Relaxed point defects in In4Te3 (Pnnm)

Each is one defect in a periodic cell, named by the atoms that it adds and removes. Nearby atoms may have rearranged, and its site needn't be the most stable one. Unless it was free, the lattice is the bulk crystal's, which may come from another functional.

One interstitial F atom (FIn48Te36, charge +1), loosely relaxed in HSE06:
85
Lattice="-12.8379 0 0 0 0 -13.3631 0 -15.7131 0" pbc="T T T"
In -0.276 -2.966 -13.342
F -5.648 -14.975 -11.159
Te -1.597 -14.788 -11.163
In -4.087 -13.641 -11.158
In -8.442 -12.386 -11.171
Te -11.088 -11.398 -11.158
In -6.275 -10.584 -11.17
Te -1.812 -9.353 -11.166
In -4.54 -8.404 -11.154
In -8.296 -7.273 -11.165
Te -11.053 -6.38 -11.16
In -6.77 -4.938 -11.173
Te -1.753 -4.383 -11.161
In -4.4 -3.419 -11.157
Te -10.992 -1.225 -11.172
In -7.387 -0.895 -11.142
In -10.984 -15.175 -8.961
In -0.285 -2.975 -8.955
Te -8.259 -14.213 -8.939
In -12.472 -12.817 -8.908
Te -4.647 -12.061 -8.934
In -1.929 -11.186 -8.923
Te -8.352 -9.077 -8.944
In -11.505 -8.988 -8.948
In -1.356 -6.76 -8.894
Te -4.522 -6.667 -8.906
In -10.795 -4.546 -8.931
Te -8.169 -3.55 -8.934
Te -4.634 -1.574 -8.913
In -1.91 -0.729 -8.78
In -5.118 -14.595 -6.75
Te -1.93 -14.531 -6.702
In -8.479 -12.406 -6.712
Te -11.116 -11.396 -6.685
Te -1.832 -9.401 -6.678
In -4.553 -8.458 -6.712
In -8.271 -7.266 -6.731
Te -11.032 -6.381 -6.696
In -6.76 -4.934 -6.733
Te -1.776 -4.359 -6.691
In -4.426 -3.389 -6.692
Te -10.96 -1.211 -6.724
In -7.803 -1.163 -6.705
In -6.308 -10.63 -6.449
In -10.996 -15.167 -4.485
Te -8.248 -14.25 -4.493
In -12.536 -12.837 -4.48
Te -4.731 -12.209 -4.474
In -2.063 -11.288 -4.479
Te -8.383 -9.084 -4.487
In -11.655 -8.942 -4.495
Te -4.55 -6.698 -4.473
In -1.433 -6.69 -4.464
In -10.852 -4.504 -4.485
Te -8.195 -3.563 -4.481
In -0.341 -2.911 -4.48
Te -4.638 -1.523 -4.473
In -1.908 -0.595 -4.479
In -6.328 -10.616 -2.505
In -8.486 -12.411 -2.268
Te -11.114 -11.385 -2.273
Te -1.848 -9.399 -2.281
Te -11.034 -6.385 -2.272
In -6.759 -4.943 -2.256
Te -1.757 -4.351 -2.265
In -4.419 -3.405 -2.271
Te -10.96 -1.211 -2.252
In -5.134 -14.618 -2.208
Te -1.941 -14.54 -2.247
In -4.566 -8.451 -2.234
In -8.274 -7.27 -2.243
In -7.811 -1.172 -2.25
In -1.921 -0.738 -0.176
In -12.474 -12.816 -0.055
In -1.362 -6.752 -0.052
In -10.977 -15.169 -0.011
Te -8.25 -14.212 -0.045
Te -4.649 -12.086 -0.032
In -1.939 -11.195 -0.041
Te -8.35 -9.074 -0.033
In -11.508 -8.986 -0.022
Te -4.527 -6.664 -0.033
In -10.797 -4.553 -0.036
Te -8.168 -3.565 -0.036
Te -4.641 -1.589 -0.042

One interstitial F atom (FIn48Te36, charge -1), relaxed in HSE06:
85
Lattice="-12.8379 0 0 0 0 -13.3631 0 -15.7131 0" pbc="T T T"
Te -4.7 -12.359 -13.356
Te -4.566 -6.421 -13.352
In -0.319 -2.909 -13.354
Te -4.611 -1.521 -13.354
In -1.872 -0.589 -13.356
In -2.156 -11.056 -13.349
F -3.737 -9.379 -13.347
In -1.414 -6.776 -13.347
In -4.44 -8.444 -11.306
Te -10.952 -1.157 -11.165
In -7.799 -1.131 -11.162
In -5.088 -14.641 -11.107
Te -1.91 -14.534 -11.128
In -8.409 -12.305 -11.143
Te -11.087 -11.378 -11.129
In -6.04 -10.756 -11.147
In -8.272 -7.279 -11.136
Te -11.025 -6.34 -11.138
In -6.74 -4.953 -11.135
Te -1.753 -4.32 -11.131
In -4.417 -3.367 -11.119
Te -1.668 -9.347 -10.995
In -10.954 -15.13 -8.916
Te -8.213 -14.202 -8.929
In -12.494 -12.804 -8.9
Te -4.654 -12.185 -8.905
In -1.998 -11.245 -8.867
Te -8.284 -9.054 -8.92
In -11.472 -8.952 -8.91
Te -4.526 -6.685 -8.925
In -1.388 -6.721 -8.878
In -10.817 -4.487 -8.912
Te -8.167 -3.535 -8.9
In -0.309 -2.908 -8.913
Te -4.597 -1.511 -8.885
In -1.855 -0.587 -8.904
In -5.055 -14.591 -6.669
Te -1.886 -14.538 -6.67
In -8.387 -12.355 -6.692
Te -11.044 -11.391 -6.683
In -6.063 -10.756 -6.666
Te -1.803 -9.377 -6.679
In -4.546 -8.411 -6.674
In -8.269 -7.284 -6.689
Te -11.003 -6.324 -6.68
In -6.689 -4.988 -6.703
Te -1.73 -4.3 -6.671
In -4.392 -3.377 -6.672
Te -10.922 -1.188 -6.692
In -7.757 -1.112 -6.698
In -10.955 -15.127 -4.464
Te -8.215 -14.202 -4.46
In -12.493 -12.8 -4.477
In -1.995 -11.238 -4.481
Te -8.292 -9.053 -4.463
In -11.472 -8.967 -4.458
In -1.387 -6.735 -4.461
In -10.804 -4.473 -4.46
Te -8.15 -3.53 -4.475
Te -4.602 -1.512 -4.453
Te -4.65 -12.179 -4.446
Te -4.525 -6.688 -4.416
In -0.3 -2.897 -4.417
In -1.86 -0.584 -4.44
Te -1.68 -9.353 -2.345
In -6.732 -4.958 -2.264
In -5.091 -14.635 -2.236
Te -1.915 -14.53 -2.212
In -8.407 -12.308 -2.239
Te -11.085 -11.383 -2.229
In -6.037 -10.762 -2.179
In -8.271 -7.28 -2.241
Te -11.018 -6.336 -2.236
Te -1.745 -4.328 -2.23
In -4.408 -3.375 -2.227
Te -10.96 -1.154 -2.218
In -7.798 -1.13 -2.219
In -4.447 -8.443 -2.038
In -11.023 -15.039 -0.005
Te -8.26 -14.18 -0.01
In -12.649 -12.736 0.001
In -11.473 -8.981 -0.011
Te -8.298 -9.041 -0.01
In -10.824 -4.492 -0.007
Te -8.167 -3.55 -0.007
